Relaxed point defects in Hf2CN4 (P-3m1)

Each is one defect in a periodic cell, named by the atoms that it adds and removes. Nearby atoms may have rearranged, and its site needn't be the most stable one. Unless it was free, the lattice is the bulk crystal's, which may come from another functional.

V in place of one Hf atom (C9Hf17N36V, charge -3, atomic moments summing to 3.4 μB), loosely relaxed in r2SCAN:
63
Lattice="5.272 -3.0438 -8.0402 0 6.0876 -8.0402 5.272 3.0438 8.0402" pbc="T T T"
N 5.254 2.706 -14.927
N 5.27 0.984 -12.879
N 3.503 4.039 -12.94
N 7.045 4.045 -12.935
Hf 7.059 4.044 -10.809
Hf 3.496 4.051 -10.806
Hf 5.263 1.006 -10.73
N 5.246 2.863 -9.237
C 5.265 2.968 -8.019
N 3.225 0.153 -6.88
N 7.311 0.174 -6.885
N 1.736 3.034 -6.83
N 8.798 3.035 -6.826
N 5.283 3.079 -6.793
N 3.537 6.083 -6.799
N 6.996 6.06 -6.791
Hf 3.508 1.995 -5.33
Hf 7.029 1.999 -5.335
Hf 1.73 5.085 -5.332
Hf 5.274 5.07 -5.34
Hf 8.811 5.079 -5.336
V 5.268 -1.011 -4.935
N 5.27 1.034 -4.898
N 7.036 4.05 -4.882
N 3.505 4.054 -4.89
N 5.274 7.109 -4.89
N 1.718 1.036 -4.843
N 8.806 1.031 -4.84
N 3.497 2.04 -3.179
N 7.031 2.038 -3.174
N 1.749 5.052 -3.171
N 5.272 5.067 -3.184
N 8.783 5.059 -3.18
N 5.28 -1.016 -2.877
Hf 5.262 1.035 -2.765
Hf 1.743 1.02 -2.694
Hf 8.784 1.021 -2.695
Hf 3.5 4.057 -2.741
Hf 7.04 4.054 -2.739
Hf 5.275 7.113 -2.746
N 1.766 3.04 -1.277
N 8.771 3.056 -1.274
N 3.374 0.085 -1.206
N 7.195 0.094 -1.194
N 5.265 3.047 -1.245
N 3.516 6.085 -1.245
N 7.023 6.087 -1.248
C 5.271 8.96 -0.052
C 3.453 0.042 0.014
C 7.099 0.035 0.024
C 1.895 3.126 -0.05
C 5.262 3.061 -0.013
C 8.638 3.124 -0.046
C 3.521 6.081 -0.013
C 7.015 6.083 -0.016
N 5.263 3.074 1.213
Hf 3.491 2.043 2.71
Hf 7.061 2.047 2.714
Hf 5.263 5.072 2.733
N 3.532 2.042 4.867
N 7.021 2.039 4.862
N 5.263 5.073 4.895
N 5.29 3.028 6.761

V in place of one Hf atom (C9Hf17N36V, charge -2, atomic moments summing to 2.6 μB), loosely relaxed in r2SCAN:
63
Lattice="5.272 -3.0438 -8.0402 0 6.0876 -8.0402 5.272 3.0438 8.0402" pbc="T T T"
N 5.264 2.764 -14.907
N 5.273 1.005 -12.875
N 3.514 4.038 -12.924
N 7.009 4.066 -12.913
Hf 3.497 4.046 -10.781
Hf 7.043 4.051 -10.781
Hf 5.271 1.007 -10.722
N 5.26 2.924 -9.251
C 5.272 3.001 -8.027
N 3.249 0.141 -6.877
N 7.282 0.158 -6.877
N 1.734 3.043 -6.818
N 8.8 3.042 -6.811
N 5.283 3.081 -6.8
N 3.515 6.091 -6.799
N 7.002 6.07 -6.8
Hf 3.511 1.994 -5.338
Hf 7.031 2.004 -5.34
Hf 1.743 5.09 -5.34
Hf 5.273 5.072 -5.331
Hf 8.803 5.077 -5.34
V 5.252 -1.012 -5.073
N 5.277 1.029 -4.89
N 3.506 4.046 -4.886
N 7.034 4.05 -4.878
N 5.275 7.116 -4.884
N 1.728 1.027 -4.839
N 8.797 1.018 -4.834
N 3.508 2.031 -3.178
N 7.039 2.028 -3.174
N 1.754 5.066 -3.174
N 5.275 5.064 -3.178
N 8.795 5.059 -3.177
N 5.275 -1.021 -2.99
Hf 1.747 1.018 -2.688
Hf 5.272 1.032 -2.746
Hf 8.791 1.02 -2.684
Hf 3.504 4.059 -2.731
Hf 7.04 4.055 -2.726
Hf 5.268 7.104 -2.732
N 1.765 3.038 -1.274
N 8.775 3.054 -1.275
N 3.425 0.041 -1.213
N 7.13 0.054 -1.212
N 5.265 3.042 -1.235
N 3.522 6.077 -1.231
N 7.022 6.083 -1.237
C 3.468 0.024 0.011
C 7.068 0.019 0.012
C 1.881 3.118 -0.045
C 5.263 3.058 -0.004
C 8.651 3.118 -0.046
C 3.526 6.08 0
C 7.012 6.084 -0.006
C 5.273 8.992 -0.037
N 5.262 3.071 1.224
Hf 3.487 2.029 2.697
Hf 7.063 2.037 2.704
Hf 5.272 5.071 2.726
N 3.52 2.034 4.866
N 7.021 2.032 4.865
N 5.268 5.073 4.885
N 5.283 3.033 6.772

V in place of one Hf atom (C24Hf47N96V, charge +1), loosely relaxed in r2SCAN:
168
Lattice="5.272 -9.1314 8.0402 -10.544 0 8.0402 -7.0294 -12.1752 0" pbc="T T T"
C -3.505 -6.085 0.014
N -7.037 -12.602 1.12
N -4.916 -8.917 1.117
N -3.481 -6.075 1.245
N -1.754 -3.082 1.246
Hf -8.74 -13.192 2.657
Hf -5.332 -13.18 2.655
Hf -3.557 -10.108 2.657
Hf -5.247 -7.146 2.657
Hf -1.747 -7.094 2.71
Hf -3.503 -4.066 2.694
Hf 0.007 -4.076 2.713
N -8.594 -11.059 3.123
N -5.473 -11.052 3.117
N -7.025 -8.339 3.119
N -3.477 -2.025 3.149
N -7.027 -14.231 3.207
N -3.494 -8.106 3.205
N -5.266 -5.11 3.151
N -1.75 -5.078 3.192
V -7.034 -10.147 3.263
N -8.786 -13.145 4.832
N -5.291 -13.132 4.83
N -10.491 -10.168 4.828
N -3.576 -10.165 4.834
N -8.747 -7.138 4.834
N -5.317 -7.129 4.827
N -3.515 -16.209 4.854
N -1.793 -13.179 4.867
N -0.022 -10.147 4.879
N -1.765 -7.102 4.893
N 1.761 -7.12 4.876
N -7.023 -4.082 4.866
N -3.516 -4.057 4.856
N 0.008 -4.062 4.894
N -5.259 -1.008 4.864
N -7.038 -10.147 5.069
Hf -7.032 -14.198 5.341
Hf -3.545 -14.2 5.316
Hf -12.284 -11.15 5.315
Hf -1.782 -11.15 5.321
Hf -10.54 -8.125 5.346
Hf -3.528 -8.121 5.338
Hf 0.002 -8.117 5.348
Hf -8.785 -5.094 5.324
Hf -5.259 -5.085 5.31
Hf -1.754 -5.074 5.339
Hf 1.773 -5.085 5.337
Hf -7.016 -2.04 5.34
Hf -3.505 -2.032 5.306
Hf -7.03 -8.067 5.445
Hf -8.832 -11.194 5.451
Hf -5.242 -11.183 5.45
N -3.496 -18.254 6.74
N -8.806 -15.175 6.796
N -5.27 -15.151 6.812
N -1.766 -15.208 6.834
N -14.041 -12.176 6.828
N -10.485 -12.152 6.812
N -0.032 -12.177 6.813
N -3.589 -12.131 6.818
N -12.235 -9.179 6.811
N -1.825 -9.16 6.798
N -8.807 -9.122 6.844
N -5.262 -9.116 6.841
N 1.742 -9.146 6.835
N -10.487 -6.129 6.803
N -7.026 -6.15 6.804
N -3.57 -6.095 6.785
N 0.002 -6.099 6.828
N -8.765 -3.055 6.818
N -5.272 -3.043 6.799
N -7.038 -12.193 6.851
C -3.672 -18.163 7.963
C -8.807 -15.188 8.029
C -5.288 -15.175 8.043
C -10.534 -12.16 8.045
C -0.009 -12.183 8.043
C -12.256 -9.15 8.042
C -1.771 -9.158 8.029
C -15.645 -9.034 7.961
C -10.515 -6.112 8.035
C -7.033 -6.12 8.039
C -3.545 -6.092 8.019
C -8.78 -3.067 8.048
C -5.285 -3.028 8.03
C -10.545 -0.195 7.966
C -7.04 -18.261 8.057
C -1.76 -15.287 8.058
C -7.037 -12.191 8.083
C -3.538 -12.166 8.05
C -14.118 -12.136 8.053
C -8.806 -9.127 8.076
C -5.256 -9.13 8.074
C 1.818 -9.106 8.06
C -12.295 -3.07 8.055
N -3.874 -18.058 9.158
N -3.518 -6.089 9.247
N -7.057 -18.25 9.288
N -1.754 -15.361 9.291
N -12.327 -15.188 9.261
N -8.807 -15.202 9.259
N -5.306 -15.198 9.273
N -10.581 -12.166 9.269
N -7.035 -12.183 9.309
N -3.49 -12.2 9.274
N 0.014 -12.189 9.273
N -14.192 -12.1 9.285
N -1.716 -9.153 9.257
N -12.275 -9.122 9.272
N -8.8 -9.136 9.302
N -5.257 -9.148 9.298
N 1.888 -9.068 9.291
N -10.544 -6.095 9.265
N -7.039 -6.092 9.263
N -8.791 -3.079 9.279
Hf -8.766 -19.276 10.733
Hf -5.239 -19.237 10.698
Hf -3.531 -16.284 10.703
Hf -14.072 -16.217 10.736
Hf -10.567 -16.218 10.74
Hf -12.331 -13.173 10.744
Hf -1.754 -13.213 10.747
Hf 0.022 -10.154 10.739
Hf -5.261 -7.103 10.741
Hf -7.047 -16.234 10.756
Hf -8.794 -13.195 10.768
Hf -5.274 -13.21 10.763
Hf -7.036 -10.158 10.77
Hf -3.493 -10.153 10.757
Hf -10.563 -10.142 10.755
Hf -8.785 -7.119 10.757
N -6.987 -20.288 11.187
N -12.316 -17.238 11.195
N -8.809 -17.241 11.214
N -5.29 -17.239 11.247
N -14.104 -14.177 11.19
N -10.572 -14.185 11.217
N -7.044 -14.21 11.24
N -3.51 -14.248 11.201
N -8.809 -11.166 11.227
N -5.259 -11.171 11.227
N -1.731 -11.178 11.22
N -12.352 -11.136 11.199
N -10.551 -8.115 11.234
N -7.022 -8.123 11.214
N -3.49 -8.12 11.201
N -8.785 -5.087 11.224
N -8.758 -19.288 12.891
N -10.559 -16.216 12.901
N -7.038 -16.245 12.934
N -8.798 -13.198 12.929
N -5.264 -13.206 12.92
N -7.037 -10.162 12.918
N -3.488 -10.153 12.909
N -5.256 -7.101 12.874
Hf -12.308 -17.258 13.367
Hf -8.812 -17.253 13.373
Hf -10.572 -14.197 13.385
Hf -7.036 -14.209 13.395
Hf -8.801 -11.162 13.388
Hf -5.259 -11.158 13.384
Hf -7 -8.117 13.38
Hf -3.511 -8.111 13.373
N -10.533 -18.269 14.778
N -5.266 -9.125 14.784
N -8.801 -15.224 14.865
N -7.023 -12.191 14.865

V in place of one Hf atom (C24Hf47N96V, charge -1, atomic moments summing to 1.9 μB), relaxed in r2SCAN:
168
Lattice="5.272 -9.1314 8.0402 -10.544 0 8.0402 -7.0294 -12.1752 0" pbc="T T T"
C -3.501 -6.074 0.004
N -7.027 -12.41 1.179
N -5.07 -9.013 1.18
N -3.475 -6.069 1.232
N -1.749 -3.085 1.23
Hf -8.759 -13.17 2.696
Hf -5.3 -13.162 2.693
Hf -3.55 -10.132 2.694
Hf -5.277 -7.133 2.695
Hf -1.753 -7.1 2.711
Hf -3.505 -4.061 2.701
Hf 0.009 -4.063 2.713
V -7.032 -10.142 2.886
N -7.025 -14.219 3.191
N -8.737 -11.135 3.167
N -5.324 -11.128 3.165
N -7.03 -8.168 3.167
N -3.502 -8.107 3.192
N -5.268 -5.084 3.157
N -1.75 -5.073 3.185
N -3.499 -2.025 3.158
N -3.51 -16.22 4.86
N -8.779 -13.188 4.866
N -5.278 -13.183 4.864
N -1.763 -13.183 4.859
N -10.538 -10.139 4.865
N -3.523 -10.14 4.864
N -0.006 -10.146 4.868
N -8.789 -7.104 4.867
N -5.271 -7.104 4.863
N -1.748 -7.097 4.881
N 1.766 -7.11 4.871
N -7.028 -4.061 4.857
N -3.513 -4.056 4.862
N 0.011 -4.068 4.883
N -5.265 -1.013 4.857
N -7.033 -10.142 4.968
Hf -7.026 -14.207 5.341
Hf -3.521 -14.194 5.323
Hf -12.291 -11.157 5.324
Hf -8.785 -11.159 5.328
Hf -5.277 -11.156 5.328
Hf -1.769 -11.154 5.325
Hf -10.547 -8.113 5.345
Hf -7.03 -8.114 5.329
Hf -3.514 -8.114 5.34
Hf 0.006 -8.116 5.339
Hf -8.785 -5.077 5.325
Hf -5.27 -5.077 5.32
Hf -1.753 -5.07 5.34
Hf 1.773 -5.079 5.34
Hf -7.022 -2.03 5.325
Hf -3.507 -2.025 5.321
N -3.5 -18.256 6.778
N -8.793 -15.224 6.812
N -5.258 -15.214 6.811
N -1.754 -15.21 6.807
N -14.055 -12.175 6.804
N -10.551 -12.178 6.804
N -7.025 -12.222 6.828
N -3.505 -12.175 6.807
N -0.003 -12.175 6.803
N -12.304 -9.134 6.81
N -8.836 -9.099 6.83
N -5.227 -9.106 6.825
N -1.754 -9.137 6.806
N 1.759 -9.14 6.808
N -10.546 -6.078 6.816
N -7.031 -6.071 6.804
N -3.515 -6.075 6.805
N 0.015 -6.096 6.819
N -8.779 -3.037 6.805
N -5.276 -3.038 6.8
C -7.036 -18.257 8.049
C -3.599 -18.205 8.012
C -8.793 -15.217 8.042
C -5.281 -15.206 8.042
C -1.755 -15.222 8.038
C -14.066 -12.167 8.035
C -10.549 -12.173 8.034
C -3.509 -12.177 8.036
C 0.003 -12.176 8.033
C -15.718 -9.075 8.006
C -12.286 -9.123 8.04
C -1.751 -9.135 8.036
C 1.769 -9.133 8.038
C -10.541 -6.084 8.046
C -7.03 -6.083 8.034
C -3.516 -6.078 8.035
C -12.295 -3.064 8.041
C -8.781 -3.059 8.036
C -5.275 -3.038 8.03
C -10.541 -0.108 8.005
C -7.029 -12.198 8.055
C -8.811 -9.114 8.057
C -5.246 -9.12 8.052
N -3.711 -18.148 9.226
N -7.059 -18.244 9.278
N -12.304 -15.213 9.26
N -8.793 -15.211 9.272
N -5.304 -15.197 9.271
N -1.755 -15.233 9.268
N -14.075 -12.16 9.265
N -10.545 -12.168 9.264
N -7.033 -12.173 9.286
N -3.513 -12.177 9.267
N 0.008 -12.177 9.263
N -12.266 -9.113 9.27
N -8.785 -9.129 9.288
N -5.266 -9.135 9.283
N -1.748 -9.132 9.266
N 1.777 -9.127 9.268
N -10.536 -6.091 9.276
N -7.028 -6.095 9.264
N -3.516 -6.082 9.265
N -8.781 -3.082 9.265
Hf -8.773 -19.275 10.743
Hf -5.235 -19.265 10.738
Hf -3.509 -16.263 10.738
Hf -14.061 -16.223 10.741
Hf -10.549 -16.227 10.745
Hf -12.311 -13.179 10.739
Hf -8.787 -13.185 10.748
Hf -5.272 -13.196 10.747
Hf -1.752 -13.199 10.738
Hf -10.552 -10.141 10.745
Hf -7.028 -10.149 10.745
Hf -3.506 -10.145 10.742
Hf 0.015 -10.144 10.739
Hf -8.779 -7.109 10.75
Hf -5.265 -7.1 10.739
Hf -7.031 -16.231 10.754
N -7.008 -20.288 11.198
N -12.304 -17.243 11.202
N -8.794 -17.244 11.215
N -5.284 -17.24 11.235
N -14.072 -14.189 11.196
N -10.549 -14.195 11.206
N -7.034 -14.2 11.221
N -3.51 -14.216 11.201
N -12.317 -11.151 11.201
N -8.792 -11.158 11.212
N -5.264 -11.163 11.21
N -1.747 -11.165 11.2
N -10.54 -8.115 11.22
N -7.019 -8.119 11.211
N -3.503 -8.114 11.203
N -8.776 -5.08 11.217
N -8.775 -19.28 12.9
N -10.55 -16.223 12.903
N -7.04 -16.228 12.922
N -8.79 -13.188 12.91
N -5.269 -13.191 12.909
N -7.03 -10.149 12.905
N -3.503 -10.144 12.899
N -5.264 -7.098 12.888
Hf -12.302 -17.25 13.375
Hf -8.798 -17.25 13.377
Hf -10.551 -14.198 13.372
Hf -7.031 -14.2 13.38
Hf -8.789 -11.158 13.373
Hf -5.265 -11.154 13.372
Hf -7.013 -8.115 13.378
Hf -3.513 -8.111 13.375
N -10.538 -18.262 14.812
N -5.267 -9.128 14.812
N -8.8 -15.209 14.854
N -7.027 -12.176 14.85

V in place of one Hf atom (C24Hf47N96V, atomic moments summing to 0.9 μB), relaxed in r2SCAN:
168
Lattice="5.272 -9.1314 8.0402 -10.544 0 8.0402 -7.0294 -12.1752 0" pbc="T T T"
C -3.506 -6.084 0.014
N -7.036 -12.543 1.14
N -4.954 -8.942 1.137
N -3.482 -6.076 1.245
N -1.753 -3.085 1.241
Hf -8.748 -13.181 2.679
Hf -5.32 -13.155 2.686
Hf -3.568 -10.128 2.685
Hf -5.257 -7.142 2.672
Hf -1.748 -7.104 2.715
Hf -3.501 -4.065 2.697
Hf 0.011 -4.07 2.717
V -7.074 -10.111 3.116
N -7.032 -8.268 3.137
N -7.03 -14.225 3.207
N -8.662 -11.094 3.151
N -5.398 -11.09 3.17
N -3.5 -8.107 3.206
N -5.264 -5.1 3.153
N -1.746 -5.079 3.188
N -3.488 -2.025 3.157
N -8.762 -7.126 4.846
N -5.303 -7.123 4.842
N -3.513 -16.215 4.861
N -8.785 -13.164 4.853
N -5.287 -13.169 4.865
N -1.776 -13.183 4.867
N -10.517 -10.155 4.85
N -0.014 -10.15 4.877
N -3.541 -10.147 4.863
N -1.755 -7.102 4.891
N 1.761 -7.118 4.878
N -7.027 -4.075 4.864
N -3.517 -4.06 4.86
N 0.01 -4.068 4.892
N -5.261 -1.015 4.865
N -7.039 -10.143 5.018
Hf -7.033 -14.207 5.345
Hf -3.531 -14.197 5.326
Hf -12.289 -11.158 5.323
Hf -1.776 -11.153 5.329
Hf -10.544 -8.121 5.348
Hf -3.521 -8.116 5.343
Hf -8.785 -5.088 5.326
Hf -5.268 -5.086 5.316
Hf -1.754 -5.073 5.341
Hf 1.774 -5.085 5.341
Hf -7.018 -2.038 5.335
Hf -3.505 -2.032 5.318
Hf -8.811 -11.176 5.398
Hf -5.256 -11.171 5.375
Hf -7.03 -8.094 5.407
Hf 0.001 -8.12 5.35
N -3.498 -18.258 6.757
N -8.803 -15.201 6.808
N -5.266 -15.196 6.821
N -1.76 -15.211 6.826
N -14.048 -12.178 6.82
N -10.516 -12.16 6.808
N -7.049 -12.193 6.839
N -3.538 -12.159 6.813
N -0.016 -12.179 6.81
N -12.272 -9.159 6.812
N -8.819 -9.107 6.843
N -5.265 -9.101 6.834
N -1.783 -9.143 6.811
N 1.752 -9.146 6.828
N -10.51 -6.111 6.811
N -7.031 -6.128 6.805
N -3.553 -6.089 6.796
N 0.007 -6.098 6.829
N -8.77 -3.051 6.813
N -5.275 -3.045 6.803
C -3.648 -18.18 7.983
C -8.8 -15.204 8.04
C -14.09 -12.155 8.049
C -10.541 -12.163 8.04
C -3.52 -12.175 8.045
C -0.003 -12.182 8.04
C -12.267 -9.137 8.043
C -1.758 -9.145 8.042
C -15.663 -9.046 7.976
C -10.523 -6.104 8.042
C -7.033 -6.113 8.038
C -3.537 -6.089 8.029
C -8.78 -3.072 8.044
C -5.282 -3.037 8.034
C -10.544 -0.171 7.979
C -7.038 -18.261 8.058
C -1.758 -15.259 8.053
C -5.282 -15.2 8.051
C -7.042 -12.188 8.069
C -8.808 -9.119 8.073
C -5.263 -9.122 8.064
C 1.793 -9.123 8.056
C -12.294 -3.07 8.051
N -3.821 -18.09 9.186
N -7.056 -18.251 9.289
N -1.756 -15.303 9.286
N -12.318 -15.203 9.264
N -8.797 -15.209 9.269
N -5.299 -15.203 9.281
N -10.563 -12.166 9.268
N -7.035 -12.181 9.298
N -3.503 -12.191 9.273
N 0.01 -12.186 9.271
N -14.128 -12.134 9.281
N -12.26 -9.115 9.273
N -8.792 -9.134 9.301
N -5.264 -9.144 9.292
N -1.733 -9.146 9.271
N 1.83 -9.102 9.287
N -10.537 -6.098 9.272
N -7.035 -6.1 9.264
N -3.518 -6.088 9.257
N -8.787 -3.092 9.274
Hf -8.769 -19.277 10.742
Hf -5.241 -19.252 10.719
Hf -3.531 -16.272 10.717
Hf -14.069 -16.22 10.742
Hf -10.558 -16.224 10.746
Hf -12.324 -13.177 10.746
Hf -1.751 -13.207 10.746
Hf 0.016 -10.149 10.744
Hf -5.264 -7.104 10.742
Hf -7.045 -16.232 10.76
Hf -8.797 -13.189 10.761
Hf -5.274 -13.204 10.756
Hf -7.031 -10.157 10.76
Hf -3.501 -10.154 10.754
Hf -10.563 -10.144 10.754
Hf -8.781 -7.113 10.761
N -6.998 -20.289 11.197
N -12.31 -17.243 11.199
N -8.804 -17.245 11.216
N -5.292 -17.239 11.247
N -14.091 -14.182 11.198
N -10.563 -14.193 11.213
N -7.041 -14.204 11.231
N -3.512 -14.233 11.201
N -8.802 -11.162 11.22
N -5.262 -11.17 11.218
N -1.739 -11.175 11.212
N -12.337 -11.146 11.204
N -10.542 -8.117 11.232
N -7.021 -8.125 11.213
N -3.498 -8.121 11.203
N -8.779 -5.085 11.224
N -8.768 -19.287 12.898
N -10.557 -16.221 12.904
N -7.039 -16.238 12.931
N -8.794 -13.195 12.922
N -5.266 -13.201 12.916
N -7.034 -10.157 12.912
N -3.496 -10.152 12.906
N -5.262 -7.103 12.88
Hf -12.306 -17.257 13.372
Hf -8.807 -17.254 13.375
Hf -10.56 -14.2 13.381
Hf -7.035 -14.207 13.389
Hf -8.795 -11.163 13.382
Hf -5.263 -11.158 13.375
Hf -7.009 -8.117 13.38
Hf -3.512 -8.114 13.375
N -10.535 -18.267 14.789
N -5.265 -9.13 14.792
N -8.801 -15.221 14.866
N -7.023 -12.188 14.861
